Relaxed structures: Sr2CaBN3

In Sr2CaBN3, every Ca atom was replaced by Mg, Zn or Ba. Each began in the structure of Sr2CaBN3, and the atoms and the lattice relaxed within its symmetry.

Sr2CaBN3 (P4/mmm), relaxed in r2SCAN (VASP):
{"group": "P4/mmm", "cell": {"a": 3.722, "c": 8.395}, "sites": [["B", "1d", 0.5, 0.5, 0.5], ["Ca", "1c", 0.5, 0.5, 0], ["N", "1a", 0, 0, 0], ["N", "2h", 0.5, 0.5, 0.3394], ["Sr", "2g", 0, 0, 0.2851]]}

Sr2CaBN3 (P4/mmm), relaxed in PBEsol (VASP):
{"group": "P4/mmm", "cell": {"a": 3.69, "c": 8.326}, "sites": [["B", "1d", 0.5, 0.5, 0.5], ["Ca", "1c", 0.5, 0.5, 0], ["N", "1a", 0, 0, 0], ["N", "2h", 0.5, 0.5, 0.3373], ["Sr", "2g", 0, 0, 0.2854]]}

Sr2CaBN3 (P4/mmm), relaxed in BEEF-vdW (VASP):
{"group": "P4/mmm", "cell": {"a": 3.753, "c": 8.496}, "sites": [["B", "1d", 0.5, 0.5, 0.5], ["Ca", "1c", 0.5, 0.5, 0], ["N", "1a", 0, 0, 0], ["N", "2h", 0.5, 0.5, 0.3405], ["Sr", "2g", 0, 0, 0.2844]]}

Sr2MgBN3 (P4/mmm), unstable to distortion according to a learned potential, relaxed in r2SCAN (VASP):
{"group": "P4/mmm", "cell": {"a": 3.497, "c": 9.102}, "sites": [["B", "1d", 0.5, 0.5, 0.5], ["Mg", "1c", 0.5, 0.5, 0], ["N", "1a", 0, 0, 0], ["N", "2h", 0.5, 0.5, 0.3527], ["Sr", "2g", 0, 0, 0.2769]]}

Sr2MgBN3 (P4/mmm), unstable to distortion according to a learned potential, relaxed in PBEsol (VASP):
{"group": "P4/mmm", "cell": {"a": 3.486, "c": 8.98}, "sites": [["B", "1d", 0.5, 0.5, 0.5], ["Mg", "1c", 0.5, 0.5, 0], ["N", "1a", 0, 0, 0], ["N", "2h", 0.5, 0.5, 0.3499], ["Sr", "2g", 0, 0, 0.2769]]}

Sr2MgBN3 (P4/mmm), unstable to distortion according to a learned potential, relaxed in BEEF-vdW (VASP):
{"group": "P4/mmm", "cell": {"a": 3.54, "c": 9.148}, "sites": [["B", "1d", 0.5, 0.5, 0.5], ["Mg", "1c", 0.5, 0.5, 0], ["N", "1a", 0, 0, 0], ["N", "2h", 0.5, 0.5, 0.3527], ["Sr", "2g", 0, 0, 0.2776]]}

Sr2ZnBN3 (P4/mmm), unstable to distortion according to a learned potential, relaxed in PBEsol (VASP):
{"group": "P4/mmm", "cell": {"a": 3.406, "c": 9.336}, "sites": [["B", "1d", 0.5, 0.5, 0.5], ["N", "1a", 0, 0, 0], ["N", "2h", 0.5, 0.5, 0.3559], ["Sr", "2g", 0, 0, 0.273], ["Zn", "1c", 0.5, 0.5, 0]]}

Sr2ZnBN3 (P4/mmm), unstable to distortion according to a learned potential, relaxed in BEEF-vdW (VASP):
{"group": "P4/mmm", "cell": {"a": 3.504, "c": 9.396}, "sites": [["B", "1d", 0.5, 0.5, 0.5], ["N", "1a", 0, 0, 0], ["N", "2h", 0.5, 0.5, 0.3567], ["Sr", "2g", 0, 0, 0.2755], ["Zn", "1c", 0.5, 0.5, 0]]}

Sr2BaBN3 (P4/mmm), relaxed in r2SCAN (VASP):
{"group": "P4/mmm", "cell": {"a": 3.954, "c": 8.558}, "sites": [["B", "1d", 0.5, 0.5, 0.5], ["Ba", "1c", 0.5, 0.5, 0], ["N", "1a", 0, 0, 0], ["N", "2h", 0.5, 0.5, 0.3421], ["Sr", "2g", 0, 0, 0.2848]]}

Sr2BaBN3 (P4/mmm), relaxed in PBEsol (VASP):
{"group": "P4/mmm", "cell": {"a": 3.914, "c": 8.501}, "sites": [["B", "1d", 0.5, 0.5, 0.5], ["Ba", "1c", 0.5, 0.5, 0], ["N", "1a", 0, 0, 0], ["N", "2h", 0.5, 0.5, 0.3402], ["Sr", "2g", 0, 0, 0.2853]]}

Sr2BaBN3 (P4/mmm), relaxed in BEEF-vdW (VASP):
{"group": "P4/mmm", "cell": {"a": 3.993, "c": 8.618}, "sites": [["B", "1d", 0.5, 0.5, 0.5], ["Ba", "1c", 0.5, 0.5, 0], ["N", "1a", 0, 0, 0], ["N", "2h", 0.5, 0.5, 0.3424], ["Sr", "2g", 0, 0, 0.2844]]}
